Relaxed structures: K3Na2I5

Films of K3Na2I5 with (010) faces were cut to different thicknesses. Each has the bulk's composition, and bare surfaces. The in-plane lattice was held at the bulk's, and all atoms relaxed.

K3Na2I5 (Immm), relaxed in r2SCAN+D3(BJ)-ATM:
{"group": "Immm", "cell": {"a": 4.735, "b": 6.857, "c": 24.163}, "sites": [["I", "2d", 0, 0.5, 0], ["I", "4j", 0, 0.5, 0.2094], ["I", "4j", 0, 0.5, 0.3917], ["K", "2a", 0, 0, 0], ["K", "4i", 0, 0, 0.3943], ["Na", "4i", 0, 0, 0.2019]]}

The (010) surface of K3Na2I5 (Immm), 3.4 Å film, relaxed in HSE06:
10
Lattice="24.4878 0 0 0 4.8064 0 0 0 13" pbc="T T F"
I 0 0 6.5
I 5.204 0 6.5
I 9.634 0 6.5
I 14.854 0 6.5
I 19.284 0 6.5
K 2.588 2.403 6.5
Na 7.416 2.403 6.5
K 12.244 2.403 6.5
Na 17.071 2.403 6.5
K 21.9 2.403 6.5

The (010) surface of K3Na2I5 (Immm), 3.4 Å film, relaxed in PBEsol:
10
Lattice="24.0749 0 0 0 4.7296 0 0 0 13" pbc="T T F"
I 0 0 6.5
I 5.106 0 6.5
I 9.477 0 6.5
I 14.598 0 6.5
I 18.969 0 6.5
K 2.541 2.365 6.5
Na 7.289 2.365 6.5
K 12.037 2.365 6.5
Na 16.785 2.365 6.5
K 21.534 2.365 6.5

The (010) surface of K3Na2I5 (Immm), 3.4 Å film, relaxed in r2SCAN:
10
Lattice="24.3553 0 0 0 4.7785 0 0 0 13" pbc="T T F"
I 0 0 6.5
I 5.172 0 6.5
I 9.584 0 6.5
I 14.771 0 6.5
I 19.183 0 6.5
K 2.574 2.389 6.5
Na 7.376 2.389 6.5
K 12.178 2.389 6.5
Na 16.979 2.389 6.5
K 21.782 2.389 6.5

The (010) surface of K3Na2I5 (Immm), 3.4 Å film, relaxed in r2SCAN+D3(BJ)-ATM:
10
Lattice="24.1631 0 0 0 4.7344 0 0 0 13" pbc="T T F"
I 0 0 6.5
I 5.132 0 6.5
I 9.509 0 6.5
I 14.654 0 6.5
I 19.031 0 6.5
K 2.555 2.367 6.5
Na 7.319 2.367 6.5
K 12.082 2.367 6.5
Na 16.845 2.367 6.5
K 21.608 2.367 6.5

The (010) surface of K3Na2I5 (Immm), 6.8 Å film, relaxed in HSE06:
20
Lattice="24.4878 0 0 0 4.8064 0 0 0 16.4184" pbc="T T F"
I 0 0 6.146
K 2.585 2.403 6.327
K 21.902 2.403 6.327
I 5.184 0 6.402
I 19.304 0 6.402
I 9.628 0 6.595
I 14.86 0 6.595
K 12.244 2.403 6.729
Na 7.389 2.403 6.876
Na 17.099 2.403 6.876
Na 4.855 0 9.542
Na 19.632 0 9.542
K 0 0 9.689
I 2.616 2.403 9.824
I 21.872 2.403 9.824
I 7.06 2.403 10.017
I 17.428 2.403 10.017
K 9.658 0 10.092
K 14.829 0 10.092
I 12.244 2.403 10.272

The (010) surface of K3Na2I5 (Immm), 6.8 Å film, relaxed in PBEsol:
20
Lattice="24.0749 0 0 0 4.7296 0 0 0 16.4184" pbc="T T F"
I 0 0 6.17
K 2.545 2.365 6.332
K 21.53 2.365 6.332
I 5.099 0 6.412
I 18.976 0 6.412
I 9.471 0 6.644
I 14.604 0 6.644
K 12.037 2.365 6.771
Na 7.267 2.365 6.892
Na 16.808 2.365 6.892
Na 4.771 0 9.527
Na 19.304 0 9.527
K 0 0 9.648
I 2.566 2.365 9.774
I 21.509 2.365 9.774
I 6.938 2.365 10.007
I 17.137 2.365 10.007
K 9.493 0 10.086
K 14.582 0 10.086
I 12.037 2.365 10.249

The (010) surface of K3Na2I5 (Immm), 6.8 Å film, relaxed in r2SCAN:
20
Lattice="24.3553 0 0 0 4.7785 0 0 0 16.4184" pbc="T T F"
I 0 0 6.176
K 2.572 2.389 6.322
K 21.783 2.389 6.322
I 5.155 0 6.408
I 19.201 0 6.408
I 9.577 0 6.611
I 14.779 0 6.611
K 12.178 2.389 6.719
Na 7.35 2.389 6.873
Na 17.005 2.389 6.873
Na 4.828 0 9.545
Na 19.528 0 9.545
K 0 0 9.699
I 2.601 2.389 9.808
I 21.754 2.389 9.808
I 7.023 2.389 10.01
I 17.332 2.389 10.01
K 9.605 0 10.097
K 14.75 0 10.097
I 12.178 2.389 10.243

The (010) surface of K3Na2I5 (Immm), 6.8 Å film, relaxed in r2SCAN+D3(BJ)-ATM:
20
Lattice="24.1631 0 0 0 4.7344 0 0 0 16.4184" pbc="T T F"
I 0 0 6.19
K 2.555 2.367 6.325
K 21.608 2.367 6.325
I 5.119 0 6.409
I 19.044 0 6.409
I 9.499 0 6.617
I 14.664 0 6.617
K 12.082 2.367 6.717
Na 7.293 2.367 6.877
Na 16.87 2.367 6.877
Na 4.789 0 9.541
Na 19.374 0 9.541
K 0 0 9.701
I 2.582 2.367 9.801
I 21.581 2.367 9.801
I 6.963 2.367 10.009
I 17.2 2.367 10.009
K 9.527 0 10.094
K 14.636 0 10.094
I 12.082 2.367 10.228

The (010) surface of K3Na2I5 (Immm), 10.3 Å film, relaxed in r2SCAN+D3(BJ)-ATM:
30
Lattice="24.1631 0 0 0 4.7344 0 0 0 19.8368" pbc="T T F"
I 0 0 6.378
I 9.481 0 6.417
I 14.682 0 6.417
K 12.082 2.367 6.427
K 2.551 2.367 6.459
K 21.612 2.367 6.459
I 5.086 0 6.62
I 19.077 0 6.62
Na 7.271 2.367 6.775
Na 16.892 2.367 6.775
K 0 0 9.918
Na 4.847 0 9.918
K 9.575 0 9.918
K 14.588 0 9.918
Na 19.316 0 9.918
I 2.6 2.367 9.918
I 7.064 2.367 9.918
I 12.082 2.367 9.918
I 17.099 2.367 9.918
I 21.563 2.367 9.918
Na 7.271 2.367 13.061
Na 16.892 2.367 13.061
I 5.086 0 13.217
I 19.077 0 13.217
I 9.481 0 13.42
I 14.682 0 13.42
K 2.551 2.367 13.378
K 12.082 2.367 13.41
K 21.612 2.367 13.378
I 0 0 13.459

The (010) surface of K3Na2I5 (Immm), 13.7 Å film, relaxed in HSE06:
40
Lattice="24.4878 0 0 0 4.8064 0 0 0 23.2553" pbc="T T F"
I 0 0 6.186
K 2.596 2.403 6.35
K 21.892 2.403 6.35
I 9.604 0 6.403
I 14.884 0 6.403
K 12.244 2.403 6.437
I 5.17 0 6.554
I 19.317 0 6.554
Na 7.369 2.403 6.82
Na 17.119 2.403 6.82
K 0 0 9.752
Na 4.931 0 9.829
Na 19.557 0 9.829
I 2.636 2.403 9.828
I 21.852 2.403 9.828
K 9.69 0 9.92
K 14.798 0 9.92
I 7.141 2.403 10.006
I 12.244 2.403 9.951
I 17.346 2.403 10.006
I 5.103 0 13.249
I 19.385 0 13.249
I 0 0 13.305
K 2.554 2.403 13.335
K 21.934 2.403 13.335
I 9.608 0 13.427
I 14.88 0 13.427
Na 7.313 2.403 13.426
Na 17.175 2.403 13.426
K 12.244 2.403 13.503
Na 4.875 0 16.436
Na 19.613 0 16.436
I 7.074 2.403 16.701
I 17.414 2.403 16.701
K 0 0 16.818
K 9.648 0 16.905
K 14.84 0 16.905
I 2.64 2.403 16.852
I 21.848 2.403 16.852
I 12.244 2.403 17.069

The (010) surface of K3Na2I5 (Immm), 13.7 Å film, relaxed in PBEsol:
40
Lattice="24.0749 0 0 0 4.7296 0 0 0 23.2553" pbc="T T F"
I 0 0 6.285
K 2.55 2.365 6.435
K 21.525 2.365 6.435
I 9.448 0 6.491
I 14.627 0 6.491
K 12.037 2.365 6.525
I 5.079 0 6.651
I 18.996 0 6.651
Na 7.252 2.365 6.899
Na 16.823 2.365 6.899
K 0 0 9.787
Na 4.835 0 9.876
K 9.526 0 9.95
K 14.549 0 9.95
Na 19.24 0 9.876
I 2.585 2.365 9.858
I 21.49 2.365 9.858
I 12.037 2.365 9.978
I 7.023 2.365 10.055
I 17.052 2.365 10.055
I 5.014 0 13.201
I 19.061 0 13.201
I 0 0 13.277
K 2.511 2.365 13.305
K 21.564 2.365 13.305
I 9.453 0 13.397
I 14.622 0 13.397
Na 7.203 2.365 13.379
Na 16.872 2.365 13.379
K 12.037 2.365 13.469
Na 4.786 0 16.357
Na 19.289 0 16.357
I 6.959 2.365 16.604
I 17.116 2.365 16.604
K 0 0 16.731
K 9.487 0 16.82
K 14.588 0 16.82
I 2.589 2.365 16.765
I 21.486 2.365 16.765
I 12.037 2.365 16.97

The (010) surface of K3Na2I5 (Immm), 13.7 Å film, relaxed in r2SCAN:
40
Lattice="24.3553 0 0 0 4.7785 0 0 0 23.2553" pbc="T T F"
I 0 0 6.227
I 9.555 0 6.437
I 14.8 0 6.437
K 2.582 2.389 6.369
K 21.773 2.389 6.369
K 12.178 2.389 6.455
I 5.14 0 6.594
I 19.215 0 6.594
Na 7.332 2.389 6.849
Na 17.023 2.389 6.849
K 0 0 9.768
I 2.617 2.389 9.836
I 21.738 2.389 9.836
Na 4.897 0 9.86
K 9.642 0 9.934
K 14.714 0 9.934
Na 19.459 0 9.86
I 7.11 2.389 10.027
I 12.178 2.389 9.957
I 17.245 2.389 10.027
I 5.067 0 13.228
I 19.288 0 13.228
I 0 0 13.299
K 2.536 2.389 13.321
K 21.819 2.389 13.321
I 9.56 0 13.419
I 14.795 0 13.419
Na 7.281 2.389 13.395
Na 17.074 2.389 13.395
K 12.178 2.389 13.487
Na 4.846 0 16.407
Na 19.51 0 16.407
I 7.038 2.389 16.661
I 17.318 2.389 16.661
K 0 0 16.8
I 2.622 2.389 16.818
I 21.733 2.389 16.818
K 9.595 0 16.887
K 14.76 0 16.887
I 12.178 2.389 17.028

The (010) surface of K3Na2I5 (Immm), 13.7 Å film, relaxed in r2SCAN+D3(BJ)-ATM:
40
Lattice="24.1631 0 0 0 4.7344 0 0 0 23.2553" pbc="T T F"
I 0 0 6.258
K 2.566 2.367 6.389
K 21.597 2.367 6.389
I 9.48 0 6.471
I 14.683 0 6.471
K 12.082 2.367 6.485
I 5.103 0 6.629
I 19.06 0 6.629
Na 7.279 2.367 6.884
Na 16.884 2.367 6.884
K 0 0 9.777
I 2.597 2.367 9.843
I 21.566 2.367 9.843
Na 4.853 0 9.875
Na 19.31 0 9.875
K 9.564 0 9.95
K 14.599 0 9.95
I 7.052 2.367 10.044
I 12.082 2.367 9.971
I 17.111 2.367 10.044
I 5.029 0 13.211
I 19.134 0 13.211
I 0 0 13.285
K 2.517 2.367 13.305
K 21.646 2.367 13.305
I 9.485 0 13.412
I 14.678 0 13.412
Na 7.229 2.367 13.381
Na 16.934 2.367 13.381
K 12.082 2.367 13.478
Na 4.803 0 16.371
Na 19.36 0 16.371
I 6.978 2.367 16.627
I 17.185 2.367 16.627
K 0 0 16.77
I 2.602 2.367 16.784
I 21.561 2.367 16.784
K 9.516 0 16.866
K 14.647 0 16.866
I 12.082 2.367 16.998
